Hexagonal Ti3P2S3 from first principles

This crystal was modelled from Hf3P2S3 (P-62m; itself a randomly generated crystal) by replacing Hf by Ti.

We optimised the atoms and lattice with plane-wave PBEsol in VASP, keeping the symmetry. For comparison we relaxed it with the machine-learned potential PET-OMat-S.

Computing times, on virtual CPUs of a shared server
Method | k-points | One run
PBEsol (VASP) | 6×6×10 | 1.9 min on 1 CPU
PET-OMat-S | n/a | under 1 s on 1 CPU
One run is the wall time to compute the 8-atom cell from scratch, at fixed geometry with those k-points, plus any analysis of its bands, orbitals and charges, which differs between methods.

A machine-learned potential finds that this structure, once disturbed, distorts and gains at least 7 meV per atom. The density of states is a broadened average over interpolated bands, and can be 20% or more from the value at the Fermi level itself. The formation energy's elemental references include orthorhombic P and the S8 molecule.

The crystal is hexagonal (P-62m). Its primitive cell in POSCAR format:
Ti3P2S3
1.0
6.7162 0 0
-3.3581 5.8164 0
0 0 3.3198
P S Ti
2 3 3
Direct
0.3333 0.6667 0
0.6667 0.3333 0
0.7469 0.7469 0.5
0 0.2531 0.5
0.2531 0 0.5
0 0.6028 0.5
0.3972 0.3972 0.5
0.6028 0 0.5

Method | Formation energy (eV/atom) | Volume per atom (Å³) | Density of states at E_F (states/eV per atom)
PBEsol | −0.995 | 16.21 | 0.32
PET-OMat-S | −0.883 | 16.99 | n/a

It has no band gap in PBEsol, and the states at the Fermi level are mainly Ti d.

At 0 K, PET-OMat-S finds it unstable against strain.